Relaxed structures from a DFT study of interstitial H near the interface of amorphous HfO2 on monolayer MoS2

They can include metastable forms and reference structures, such as a clean host or a free molecule. Learned potentials proposed many of the starting structures, and made any amorphous part.

A periodic cell (H17Hf92Mo32O192S64, charge -1), relaxed in HSE06+D3(BJ):
397
Lattice="12.6898 10.9897 0 -12.6898 10.9897 0 0 0 19.6023" pbc="T T T"
S -3.366 4.114 1.542
S -0.191 4.114 1.544
S -4.973 6.879 1.538
S -1.783 6.862 1.518
S 1.393 6.866 1.538
S 7.712 6.869 1.522
S -9.701 9.632 1.549
S -3.369 9.636 1.544
S -0.182 9.629 1.517
S 2.983 9.633 1.547
S 9.318 9.64 1.54
S -4.969 12.363 1.526
S 7.711 12.369 1.533
S -6.561 15.107 1.543
S -3.363 15.097 1.531
S -0.183 15.103 1.541
S -1.777 17.846 1.507
S 1.402 17.858 1.539
S -0.177 20.616 1.512
S 1.389 1.374 1.552
S 2.966 4.118 1.575
S 4.533 6.886 1.575
S -6.549 9.624 1.569
S 6.129 9.628 1.563
S -8.146 12.372 1.557
S -1.771 12.374 1.553
S 1.394 12.368 1.555
S 4.543 12.373 1.561
S 10.91 12.374 1.556
S 2.97 15.11 1.579
S 6.129 15.116 1.55
S 4.541 17.881 1.582
Mo -1.775 8.703 3.046
Mo -3.379 16.942 3.044
Mo -1.768 19.685 3.035
Mo -0.199 0.448 3.078
Mo -1.783 3.216 3.09
Mo 1.38 3.201 3.102
Mo -6.547 5.962 3.086
Mo -3.38 5.957 3.059
Mo -0.197 5.954 3.068
Mo 2.965 5.954 3.099
Mo 6.139 5.955 3.074
Mo -8.13 8.714 3.106
Mo -4.955 8.707 3.082
Mo 1.391 8.7 3.064
Mo 4.554 8.71 3.101
Mo 7.721 8.697 3.063
Mo -0.193 11.443 3.081
Mo -9.725 11.454 3.099
Mo -6.549 11.455 3.086
Mo -3.374 11.454 3.067
Mo 2.965 11.454 3.101
Mo 6.136 11.455 3.091
Mo 9.304 11.46 3.069
Mo -8.132 14.198 3.099
Mo -4.959 14.198 3.064
Mo -1.78 14.208 3.084
Mo 1.385 14.193 3.106
Mo 4.559 14.199 3.104
Mo 7.726 14.202 3.069
Mo -0.193 16.944 3.063
Mo 2.971 16.947 3.102
Mo 1.394 19.691 3.066
S 1.362 1.359 4.622
S -3.38 4.136 4.61
S -0.203 4.141 4.622
S 2.974 4.123 4.642
S -4.95 6.878 4.612
S -1.8 6.875 4.578
S 1.378 6.876 4.618
S 4.565 6.868 4.628
S 7.737 6.869 4.596
S -9.729 9.617 4.63
S -6.531 9.627 4.638
S -3.352 9.611 4.596
S -0.191 9.597 4.585
S 2.958 9.612 4.629
S 6.154 9.617 4.631
S 9.329 9.592 4.558
S -8.132 12.367 4.636
S -4.953 12.367 4.594
S -1.798 12.366 4.614
S 1.367 12.352 4.629
S 4.556 12.366 4.639
S 7.723 12.377 4.614
S 10.883 12.358 4.613
S -6.531 15.118 4.614
S -3.379 15.128 4.605
S -0.204 15.135 4.62
S 2.978 15.116 4.646
S 6.157 15.122 4.62
S -1.8 17.857 4.571
S 1.38 17.865 4.618
S 4.566 17.865 4.635
S -0.193 20.582 4.583
H 9.035 10.097 6.674
H -1.427 7.464 6.902
H -1.345 18.362 6.932
H -5.28 13.38 7.093
H -3.694 3.395 7.155
O -0.819 10.591 7.224
H -4.344 11.495 7.225
O -10.3 12.984 7.225
O 2.554 13.02 7.21
O -0.684 2.576 7.344
O -0.573 7.514 7.34
O 11.865 10.654 7.263
O 9.122 10.778 7.345
O -3.517 11.013 7.33
O -0.442 13.566 7.253
O -0.489 18.497 7.347
H 6.211 5.481 7.362
O 6.658 6.325 7.515
Hf 10.691 12.171 7.546
H 6.345 16.424 7.469
O 1.486 4.774 7.579
O -5.975 6.322 7.59
O 3.54 6.699 7.598
Hf -1.81 12.244 7.613
H -4.074 13.7 7.633
O 1.668 15.778 7.62
O 3.657 17.642 7.622
O -7.588 14.985 7.722
O -8.436 9.782 7.829
O 4.286 9.804 7.822
O 5.365 14.878 7.773
O -10.838 9.742 7.943
O 8.913 13.779 7.905
O 1.876 9.786 7.972
O -3.166 13.846 8.012
Hf 0.984 2.855 8.342
Hf 3.433 4.845 8.282
O -1.752 5.003 8.337
Hf -9.717 11.46 8.314
Hf 3.093 11.499 8.314
O -7.692 12.058 8.289
O 5.17 12.072 8.258
Hf 1.141 13.873 8.328
Hf 3.653 15.758 8.273
Hf -0.074 9.275 8.402
O -1.595 16.076 8.361
Hf -0.081 20.27 8.409
O -5.156 9.038 8.467
O 7.539 8.988 8.469
Hf 0.013 5.831 8.562
Hf -6.466 13.632 8.58
Hf 0.169 16.828 8.586
Hf -9.453 8.218 8.653
Hf 3.201 8.266 8.652
Hf 6.587 13.571 8.66
Hf -6.772 10.218 8.869
Hf 5.957 10.217 8.851
O 1.247 7.517 9.07
O 1.292 18.524 9.102
Hf 7.178 7.058 9.211
O -5.269 11.658 9.238
O 0.988 1.114 9.307
Hf -5.496 7.126 9.272
O 7.487 11.65 9.258
O 1.072 12.127 9.287
O -2.027 8.822 9.383
Hf 9.079 10.048 9.406
Hf -3.583 10.116 9.361
O 10.443 11.691 9.443
O -3.628 17.397 9.399
O -2.013 19.81 9.382
O -3.63 6.416 9.46
O -2.081 11.621 9.501
O -5.21 15.252 9.464
Hf -3.059 15.366 9.497
O 2.898 3.254 9.576
Hf -3.114 4.396 9.635
O -7.413 8.113 9.593
O 5.272 8.093 9.569
O 3.036 14.216 9.566
O 7.469 15.336 9.576
O 0.499 4.275 9.872
O 0.645 15.248 9.923
O 3.628 5.593 10.174
O 3.671 16.583 10.152
O -9.59 11.146 10.326
O 3.159 11.152 10.32
O 0.416 9.718 10.357
O 0.404 20.701 10.359
O -0.527 6.554 10.451
O 5.938 13.516 10.527
O -0.486 17.538 10.46
O -1.608 3.186 10.601
O -6.8 13.524 10.582
O -1.562 14.177 10.551
O 3.041 8.294 10.773
O 8.435 8.527 10.839
O -4.268 8.557 10.83
O -6.963 10.589 10.79
O 5.775 10.565 10.784
O 3.049 19.285 10.792
Hf -2.504 7.359 10.929
Hf -2.495 18.305 10.913
O 6.476 6.176 10.995
O 8.539 13.616 11.04
O -6.215 6.226 11.063
O -4.141 13.633 11.079
Hf 0.846 7.953 11.174
Hf -11.554 11.509 11.203
Hf 1.153 11.514 11.179
Hf 0.857 18.945 11.2
Hf 4.619 6.967 11.288
O -3.816 10.939 11.275
O 8.858 10.915 11.315
Hf 10.285 12.544 11.328
Hf -2.386 12.566 11.313
O -2.436 16.317 11.349
Hf 4.603 17.956 11.325
O -2.447 5.344 11.385
Hf 7.086 12.049 11.433
Hf -5.602 12.066 11.381
Hf 2.894 15.007 11.425
Hf 2.948 3.995 11.459
Hf -5.818 15.121 11.496
Hf -0.51 4.676 11.637
Hf 6.813 15.146 11.554
Hf -0.505 15.662 11.612
Hf -8.692 10.184 11.864
Hf 4.022 10.18 11.857
O 1.492 5.394 11.971
O 1.492 16.448 11.98
O 1.78 2.301 12.096
O -1.07 8.27 12.117
O 1.785 13.3 12.078
O -1.084 19.245 12.114
O -0.667 0.764 12.211
O -0.635 11.775 12.212
O 4.89 4.289 12.269
O 4.853 15.282 12.259
O -7.476 8.607 12.49
O 5.232 8.589 12.476
O -10.662 10.235 12.497
O 2.056 10.248 12.481
Hf -4.43 9.316 12.742
Hf 8.256 9.297 12.753
O -4.524 4.688 13.031
O -3.425 7.41 12.977
O 1.499 7.882 13.024
O 4.539 11.602 13.049
O 6.837 13.429 13.043
O -4.515 15.678 13.03
O -3.427 18.386 12.981
O 3.752 6.558 13.133
O -5.574 10.883 13.136
O -8.2 11.588 13.089
O -5.846 13.417 13.05
O 1.495 18.88 13.055
O 7.132 10.882 13.184
O 3.757 17.552 13.174
O -2.868 12.682 13.304
O 9.796 12.683 13.307
O -0.387 3.586 13.369
O -0.379 14.595 13.357
O -2.739 9.842 13.512
O 9.941 9.836 13.525
O -0.5 6.16 13.647
O 2.794 4.019 13.678
O 2.77 15.026 13.666
O -0.499 17.167 13.684
Hf 1.79 6.076 13.978
Hf -1.64 7.955 14.043
Hf 1.768 17.069 13.999
Hf -1.649 18.945 14.042
Hf 1.317 2.602 14.137
Hf 11.172 11.35 14.143
Hf -1.502 11.352 14.128
Hf 1.314 13.596 14.126
O -6.673 5.982 14.199
O 6.025 5.976 14.19
Hf -7.654 7.783 14.34
Hf 5.024 7.755 14.327
Hf -4.153 14.011 14.257
Hf 8.533 14.023 14.276
Hf 4.654 4.477 14.421
Hf -4.634 6.303 14.392
O -5.496 8.332 14.386
O 7.187 8.327 14.391
Hf 1.601 9.454 14.373
Hf -6.788 11.89 14.417
Hf 5.896 11.895 14.44
Hf 4.623 15.491 14.433
Hf -4.631 17.279 14.392
Hf 1.59 20.444 14.4
O -0.433 9.588 14.528
O -0.446 20.584 14.535
O -11.001 11.528 14.674
O 1.696 11.53 14.657
O -9.145 9.099 14.849
O 3.559 9.108 14.822
O -2.685 6.196 15.124
O -7.891 13.505 15.127
O 4.789 13.517 15.119
O -2.683 17.195 15.139
Hf -1.117 4.793 15.164
Hf -1.124 15.785 15.181
O -0.248 1.768 15.343
O 0.944 4.563 15.309
O -0.242 12.758 15.334
O 0.931 15.549 15.32
O -2.503 3.292 15.446
O 1.362 7.537 15.366
O -2.5 14.278 15.445
O 1.338 18.53 15.395
O -4.869 4.553 15.506
O 3.447 5.833 15.458
O -5.154 12.785 15.527
O 7.526 12.796 15.532
O -4.865 15.531 15.504
O 3.409 16.803 15.49
O -6.969 10.296 15.637
O 5.709 10.317 15.661
O -2.493 11.529 15.806
O 10.185 11.539 15.817
O -2.728 8.72 15.873
O 9.952 8.727 15.885
O 2.262 2.592 16.099
O 2.263 13.586 16.092
O -0.693 6.535 16.426
O -7.45 7.818 16.372
O 5.243 7.821 16.355
O -4.839 6.958 16.474
O 7.848 6.95 16.478
O -0.701 17.504 16.48
Hf -5.623 8.922 16.581
Hf 7.07 8.914 16.577
O 1.651 9.678 16.629
O -7.395 15.51 16.586
O 5.288 15.516 16.589
O -11.05 9.68 16.656
Hf -11.408 11.715 16.715
Hf 1.288 11.714 16.7
Hf 3.895 9.516 16.834
Hf -8.803 9.511 16.852
Hf -1.461 2.095 17.03
Hf -1.457 13.076 17.022
O -0.847 4.082 17.144
Hf -2.501 7.128 17.105
Hf -8.45 13.45 17.081
Hf 4.235 13.455 17.08
Hf -2.511 18.121 17.117
Hf 0.837 7.727 17.235
O -4.603 10.531 17.163
O 8.079 10.536 17.166
O -0.85 15.057 17.156
Hf 1.23 3.986 17.279
Hf -5.484 5.087 17.321
Hf -2.416 10.194 17.344
O -9.347 11.526 17.289
O 3.345 11.527 17.28
Hf 1.226 14.972 17.285
Hf -5.481 16.068 17.319
Hf 0.824 18.711 17.263
Hf 3.809 5.987 17.43
Hf 10.264 10.197 17.356
O -0.607 11.12 17.399
O 12.072 11.13 17.41
Hf 3.799 16.973 17.45
Hf -4.932 12.552 17.491
Hf 7.751 12.555 17.498
O 1.641 5.922 17.837
O 3.065 7.915 17.787
O 3.059 18.904 17.806
O -1.054 8.466 17.923
O -6.881 12.563 17.899
O 5.804 12.574 17.903
O 1.638 16.905 17.862
O -1.07 19.47 17.935
O 0.553 2.22 18.005
O 3.255 4 18.027
O 0.561 13.199 17.999
O 3.251 14.982 18.039
O -7.048 9.491 18.132
O 5.644 9.463 18.133
O -4.863 14.432 18.13
O 7.823 14.439 18.128
O -3.515 5.67 18.215
O -2.937 12.269 18.178
O 9.745 12.281 18.187
O -3.518 16.657 18.222
O -3.685 8.528 18.261
O 8.98 8.529 18.264
O -7.02 6.079 18.518
O 5.669 6.084 18.507
H 5.829 10.337 18.497
H -6.871 10.376 18.475
H -3.148 4.888 18.631
H -3.146 15.874 18.633
H -6.861 6.834 19.088
H 5.828 6.851 19.062
H -3.782 8.404 19.205
H 8.867 8.394 19.206
